Relaxed structures from a DFT study of CH3C(CH)CH adsorbed on Al/Ni-terminated NiAl(110)

They can include metastable forms and reference structures, such as a clean host or a free molecule. Learned potentials proposed many of the starting structures, and made any amorphous part.

A slab (Al32C4H5Ni32), relaxed in rev-vdW-DF2 with the first 32 atoms held:
73
Lattice="9.9787 0 0 -3.3262 9.408 0 0 0 22.5" pbc="T T F"
Ni 0 0 6
Al 2.495 0 6
Ni 4.989 0 6
Al 7.484 0 6
Al -0.832 2.352 6
Ni 1.663 2.352 6
Al 4.158 2.352 6
Ni 6.652 2.352 6
Ni -1.663 4.704 6
Al 0.832 4.704 6
Ni 3.326 4.704 6
Al 5.821 4.704 6
Al -2.495 7.056 6
Ni 0 7.056 6
Al 2.495 7.056 6
Ni 4.989 7.056 6
Al 0.832 1.176 8.037
Ni 3.326 1.176 8.037
Al 5.821 1.176 8.037
Ni 8.316 1.176 8.037
Ni 0 3.528 8.037
Al 2.495 3.528 8.037
Ni 4.989 3.528 8.037
Al 7.484 3.528 8.037
Al -0.832 5.88 8.037
Ni 1.663 5.88 8.037
Al 4.158 5.88 8.037
Ni 6.653 5.88 8.037
Ni -1.663 8.232 8.037
Al 0.832 8.232 8.037
Ni 3.326 8.232 8.037
Al 5.821 8.232 8.037
Al 2.469 0.014 10.03
Ni 1.641 2.368 10.027
Al 4.136 2.372 10.03
Ni -1.663 4.704 10.011
Ni 3.328 4.721 10.012
Al 5.832 4.705 10.027
Al -2.491 7.045 10.027
Ni 6.637 9.401 10.012
Ni 4.964 0.018 10.085
Ni 6.622 2.314 10.079
Al 9.126 2.341 10.075
Al 0.835 4.728 10.075
Ni 0.027 7.098 10.08
Al 2.49 7.087 10.081
Ni 4.961 7.077 10.066
Al 4.128 9.402 10.081
Ni 3.258 1.224 11.925
Ni 4.988 3.55 11.943
Ni -1.682 8.227 11.943
Ni 8.333 1.135 12.019
Ni -0.013 3.538 11.981
Ni 1.707 5.877 12.017
Ni 6.677 5.863 11.963
Al 7.489 3.54 12.12
Al 4.218 5.799 12.114
Al -0.841 5.872 12.121
Ni 3.522 8.095 12.121
Al 5.919 8.202 12.114
Al 0.811 1.184 12.151
Al 5.689 1.265 12.22
Al 2.481 3.545 12.151
Al 0.707 8.327 12.222
C 6.756 0.283 13.568
C 1.991 7.657 13.572
H 7.566 0.78 14.135
H 1.795 6.728 14.14
C 3.067 8.423 14.129
H 3.795 6.815 15.399
C 3.792 7.914 15.355
H 4.83 8.272 15.392
H 3.278 8.283 16.258

A slab (Al32C4H5Ni32), relaxed in rev-vdW-DF2 with the first 32 atoms held:
73
Lattice="9.9787 0 0 -3.3262 9.408 0 0 0 22.5" pbc="T T F"
Ni 0 0 6
Al 2.495 0 6
Ni 4.989 0 6
Al 7.484 0 6
Al -0.832 2.352 6
Ni 1.663 2.352 6
Al 4.158 2.352 6
Ni 6.652 2.352 6
Ni -1.663 4.704 6
Al 0.832 4.704 6
Ni 3.326 4.704 6
Al 5.821 4.704 6
Al -2.495 7.056 6
Ni 0 7.056 6
Al 2.495 7.056 6
Ni 4.989 7.056 6
Al 0.832 1.176 8.037
Ni 3.326 1.176 8.037
Al 5.821 1.176 8.037
Ni 8.316 1.176 8.037
Ni 0 3.528 8.037
Al 2.495 3.528 8.037
Ni 4.989 3.528 8.037
Al 7.484 3.528 8.037
Al -0.832 5.88 8.037
Ni 1.663 5.88 8.037
Al 4.158 5.88 8.037
Ni 6.653 5.88 8.037
Ni -1.663 8.232 8.037
Al 0.832 8.232 8.037
Ni 3.326 8.232 8.037
Al 5.821 8.232 8.037
Al 2.489 0.011 10.012
Ni 9.952 0.008 10.008
Al 4.178 2.347 10.046
Ni 6.663 2.348 10.028
Ni 1.67 2.381 10.043
Al 5.827 4.695 10.031
Ni 4.979 7.049 10.013
Ni -0.042 7.055 10.034
Al 7.464 7.057 10.048
Ni 1.664 9.393 10.031
Al 4.15 9.402 10.043
Al -0.826 2.362 10.077
Ni -1.618 4.715 10.095
Al 0.835 4.736 10.108
Ni 3.301 4.721 10.068
Al 2.47 7.035 10.109
Ni -1.694 8.303 11.895
Ni 3.327 1.126 11.954
Ni 8.294 1.134 11.976
Ni 5.05 3.519 11.964
Ni 6.629 5.85 11.96
Ni 3.363 8.251 11.979
Al 0.812 1.17 12.117
Ni 0.023 3.544 12.074
Al 2.604 3.458 12.091
Al 0.837 8.197 12.107
Al 5.819 1.16 12.175
Al 7.513 3.504 12.167
Al -0.95 5.93 12.246
Al 4.233 5.885 12.15
Al 5.831 8.223 12.155
Ni 1.823 5.868 12.288
C 1.193 4.168 13.545
C 0.333 6.465 13.675
H 1.799 3.449 14.146
C 1.136 5.424 14.23
H 0.268 7.372 14.301
C 1.878 5.63 15.527
H 2.727 4.938 15.626
H 2.249 6.661 15.607
H 1.195 5.452 16.374

A slab (Al32C4H5Ni32), relaxed in rev-vdW-DF2 with the first 32 atoms held:
73
Lattice="9.9787 0 0 -3.3262 9.408 0 0 0 22.5" pbc="T T F"
Ni 0 0 6
Al 2.495 0 6
Ni 4.989 0 6
Al 7.484 0 6
Al -0.832 2.352 6
Ni 1.663 2.352 6
Al 4.158 2.352 6
Ni 6.652 2.352 6
Ni -1.663 4.704 6
Al 0.832 4.704 6
Ni 3.326 4.704 6
Al 5.821 4.704 6
Al -2.495 7.056 6
Ni 0 7.056 6
Al 2.495 7.056 6
Ni 4.989 7.056 6
Al 0.832 1.176 8.037
Ni 3.326 1.176 8.037
Al 5.821 1.176 8.037
Ni 8.316 1.176 8.037
Ni 0 3.528 8.037
Al 2.495 3.528 8.037
Ni 4.989 3.528 8.037
Al 7.484 3.528 8.037
Al -0.832 5.88 8.037
Ni 1.663 5.88 8.037
Al 4.158 5.88 8.037
Ni 6.653 5.88 8.037
Ni -1.663 8.232 8.037
Al 0.832 8.232 8.037
Ni 3.326 8.232 8.037
Al 5.821 8.232 8.037
Al -0.811 2.358 10.028
Al 4.173 2.359 10.036
Al 0.816 4.689 10.023
Ni 3.324 4.702 10.011
Al 5.82 4.716 10.046
Ni 8.31 4.701 10.023
Al 7.464 7.045 10.038
Ni 6.651 9.406 10.032
Al 2.502 0.002 10.104
Ni 4.983 0.012 10.064
Al 7.485 -0.001 10.068
Ni 1.701 2.336 10.058
Ni 6.66 2.354 10.053
Ni 0.001 7.059 10.067
Al 2.477 7.068 10.076
Ni 4.951 7.071 10.061
Ni 8.389 1.235 11.95
Ni 1.604 5.806 11.929
Ni 3.34 1.333 12.04
Ni -0.014 3.52 11.974
Ni 5.015 3.576 11.968
Ni 6.636 5.877 11.985
Ni -1.749 8.164 11.97
Al 5.919 1.181 12.136
Al 2.45 3.577 12.122
Al 4.142 5.863 12.132
Ni 3.325 8.231 12.051
Al 0.862 1.16 12.163
Al 7.502 3.544 12.172
Al -0.863 5.856 12.176
Al 0.708 8.206 12.212
Al 5.796 8.24 12.165
C 4.463 1.513 13.633
C 2.055 8.6 13.641
H 4.389 2.425 14.239
C 5.169 0.47 14.275
H 2.477 7.849 14.322
H 6.833 0.535 15.642
C 5.74 0.68 15.655
H 5.52 1.682 16.046
H 1.997 9.338 16.347

A slab (Al32C4H5Ni32), relaxed in rev-vdW-DF2 with the first 32 atoms held:
73
Lattice="9.9787 0 0 -3.3262 9.408 0 0 0 22.5" pbc="T T F"
Ni 0 0 6
Al 2.495 0 6
Ni 4.989 0 6
Al 7.484 0 6
Al -0.832 2.352 6
Ni 1.663 2.352 6
Al 4.158 2.352 6
Ni 6.652 2.352 6
Ni -1.663 4.704 6
Al 0.832 4.704 6
Ni 3.326 4.704 6
Al 5.821 4.704 6
Al -2.495 7.056 6
Ni 0 7.056 6
Al 2.495 7.056 6
Ni 4.989 7.056 6
Al 0.832 1.176 8.037
Ni 3.326 1.176 8.037
Al 5.821 1.176 8.037
Ni 8.316 1.176 8.037
Ni 0 3.528 8.037
Al 2.495 3.528 8.037
Ni 4.989 3.528 8.037
Al 7.484 3.528 8.037
Al -0.832 5.88 8.037
Ni 1.663 5.88 8.037
Al 4.158 5.88 8.037
Ni 6.653 5.88 8.037
Ni -1.663 8.232 8.037
Al 0.832 8.232 8.037
Ni 3.326 8.232 8.037
Al 5.821 8.232 8.037
Ni 6.654 2.354 10.032
Al 5.841 4.715 10.038
Al 7.486 7.044 10.046
Ni 0.002 7.058 10.011
Al 2.511 7.07 10.023
Ni 4.995 7.059 10.023
Al -0.847 9.4 10.035
Al 4.137 9.401 10.028
Ni 4.952 0.015 10.057
Ni 1.67 2.339 10.063
Al 4.15 2.349 10.104
Al 9.146 2.353 10.067
Ni -1.625 4.689 10.061
Al 0.849 4.692 10.076
Ni 3.325 4.701 10.067
Ni 6.645 9.406 10.053
Ni 8.242 1.117 11.949
Ni 1.723 5.952 11.929
Ni 3.314 1.016 12.038
Ni 5.074 3.595 11.97
Ni 6.669 5.883 11.986
Ni -1.687 8.186 11.969
Ni 3.341 8.239 11.973
Al 0.733 1.171 12.134
Ni 0 3.526 12.05
Al -0.816 5.896 12.132
Al 0.878 8.181 12.122
Al 5.791 1.191 12.163
Al 7.509 3.52 12.165
Al 2.618 3.553 12.214
Al 4.189 5.903 12.177
Al 5.803 8.216 12.171
C 2.19 0.825 13.628
C 1.271 3.147 13.64
H -1.063 9.321 14.233
C 1.481 1.866 14.271
H 0.842 3.894 14.321
C 0.904 1.65 15.648
H -0.189 1.794 15.63
H 1.123 0.647 16.036
H 1.317 2.396 16.345
